Relaxed structures: Fm-3m YP(100) on I-42m Cu2CdSnTe4(001)

5 cells of YP(100) on 2 of Cu2CdSnTe4(001), with [031] along [110]; the film is strained by −2.0% and −2.0% in the plane and +0.5% along its normal. The learned potential PET-MAD placed the film on the substrate, for up to three pairs of terminations. DFT then relaxed up to 6 Å on each side of the interface, with the rest of the substrate held and the rest of the film rigid, and the same atoms of each slab alone.

The interface (8 Cd, 16 Cu, 25 P, 8 Sn, 32 Te and 25 Y atoms), relaxed in r2SCAN+rVV10:
114
Lattice="6.2137 6.2137 0 -6.2137 6.2137 0 0 0 50.4" pbc="T T F"
Te -1.33 1.679 6.952
Te 1.371 4.562 6.952
Cu -3.099 6.241 6.958
Cu 3.115 6.241 6.958
Te -1.33 7.892 6.952
Te 1.371 10.776 6.952
Sn -0.005 6.207 8.732
Cd -3.11 9.309 8.66
Cd 3.104 9.309 8.66
Sn -0.005 12.421 8.732
Te -1.558 4.668 10.468
Te 4.655 4.668 10.468
Te -4.664 7.753 10.469
Te 1.55 7.753 10.469
Cu 0 3.107 11.795
Cu -3.107 6.214 11.795
Cu 3.107 6.214 11.795
Cu 0 9.32 11.795
Te -1.566 1.566 13.129
Te -4.648 4.648 13.129
Te 1.566 4.648 13.129
Te -1.566 7.78 13.129
Cd 0 0 14.883
Sn -3.107 3.107 14.883
Sn 3.107 3.107 14.883
Cd 0 6.214 14.883
Te 1.566 1.566 16.637
Te -1.566 4.648 16.637
Te 4.648 4.648 16.637
Te 1.566 7.78 16.637
Cu 0 3.107 17.97
Cu -3.107 6.214 17.97
Cu 3.107 6.214 17.97
Cu 0 9.32 17.97
Te -1.541 1.541 19.304
Te -4.673 4.673 19.304
Te 1.541 4.673 19.304
Te -1.541 7.755 19.304
Sn 0 0 21.058
Cd -3.107 3.107 21.058
Cd 3.107 3.107 21.058
Sn 0 6.214 21.058
Te 1.541 1.541 22.812
Te -1.541 4.673 22.812
Te 4.673 4.673 22.812
Te 1.541 7.755 22.812
Cu 0 3.107 24.146
Cu -3.107 6.214 24.146
Cu 3.107 6.214 24.146
Cu 0 9.32 24.146
Te 1.519 4.662 25.45
Te -1.519 7.764 25.446
Te -4.631 4.641 25.477
Te 4.624 7.791 25.475
Sn -3.096 9.329 27.14
Cd 0 0.007 27.221
Cd -0.01 6.204 27.292
Sn 3.094 9.314 27.297
Te 4.048 5.17 28.798
Te -4.05 7.286 28.795
Te -1.192 4.272 29.015
Te 1.15 8.15 29.008
Cu 0.571 2.671 29.966
Cu -0.622 9.738 29.968
P 1.17 2.501 32.126
Y -1.322 3.726 32.145
P -3.818 4.948 32.069
Y 2.454 4.979 32.077
P -0.044 6.185 32.059
Y -2.546 7.391 32.068
P 3.727 7.422 32.074
Y 1.233 8.643 32.148
P -1.264 9.865 32.12
Y 6.167 6.183 32.174
Y 1.192 2.469 34.944
Y -3.775 4.942 34.93
P 2.448 4.939 34.908
Y -0.047 6.185 34.922
P 6.167 6.184 34.941
P -2.541 7.43 34.907
Y 3.682 7.428 34.932
Y -1.284 9.899 34.943
P -1.296 3.707 34.96
P 1.204 8.663 34.961
P 1.196 2.457 37.786
Y -1.289 3.7 37.786
P -3.775 4.942 37.786
Y 2.439 4.942 37.786
P -0.047 6.185 37.786
Y 6.167 6.185 37.786
Y -2.532 7.428 37.786
P 3.682 7.428 37.786
Y 1.196 8.671 37.786
P -1.289 9.913 37.786
Y 1.199 2.456 40.638
P -1.285 3.696 40.615
Y -3.772 4.941 40.638
P 2.443 4.939 40.615
Y -0.044 6.184 40.638
P 6.171 6.182 40.615
P -2.528 7.424 40.615
Y 3.684 7.427 40.638
P 1.2 8.667 40.615
Y -1.287 9.912 40.638
Y -1.285 3.699 43.382
Y 2.444 4.942 43.382
Y 6.172 6.185 43.382
Y -2.527 7.428 43.382
Y 1.201 8.67 43.382
P 1.201 2.457 43.504
P -3.77 4.942 43.504
P -0.042 6.185 43.504
P 3.687 7.428 43.504
P -1.284 9.913 43.504

The strained slab of Fm-3m YP(100) alone (25 P and 25 Y atoms), relaxed in r2SCAN+rVV10:
50
Lattice="6.2137 6.2137 0 -6.2137 6.2137 0 0 0 25.6" pbc="T T F"
P 1.192 2.457 7.082
P -3.779 4.943 7.082
P -0.05 6.185 7.082
P 3.678 7.428 7.082
P -1.293 9.913 7.082
Y -1.294 3.7 7.205
Y 2.434 4.942 7.205
Y 6.162 6.185 7.205
Y -2.537 7.428 7.205
Y 1.191 8.67 7.205
Y 1.191 2.456 9.948
Y -3.78 4.941 9.948
Y -0.052 6.184 9.948
Y 3.676 7.427 9.948
Y -1.295 9.912 9.948
P -1.296 3.7 9.971
P 2.432 4.942 9.971
P 6.161 6.185 9.971
P -2.539 7.428 9.971
P 1.19 8.67 9.971
P 1.192 2.457 12.801
Y -1.293 3.7 12.801
P -3.779 4.943 12.801
Y 2.435 4.943 12.801
P -0.05 6.186 12.801
Y 6.163 6.186 12.801
Y -2.536 7.428 12.801
P 3.678 7.428 12.801
Y 1.192 8.671 12.801
P -1.293 9.914 12.801
P -1.289 3.697 15.629
P 2.439 4.94 15.629
P 6.167 6.182 15.629
P -2.532 7.425 15.629
P 1.196 8.668 15.629
Y 1.195 2.457 15.652
Y -3.776 4.942 15.652
Y -0.048 6.185 15.652
Y 3.68 7.427 15.652
Y -1.291 9.913 15.652
Y -1.288 3.7 18.396
Y 2.44 4.943 18.396
Y 6.168 6.186 18.396
Y -2.531 7.428 18.396
Y 1.197 8.671 18.396
P 1.197 2.458 18.518
P -3.774 4.943 18.518
P -0.045 6.186 18.518
P 3.683 7.428 18.518
P -1.288 9.914 18.518
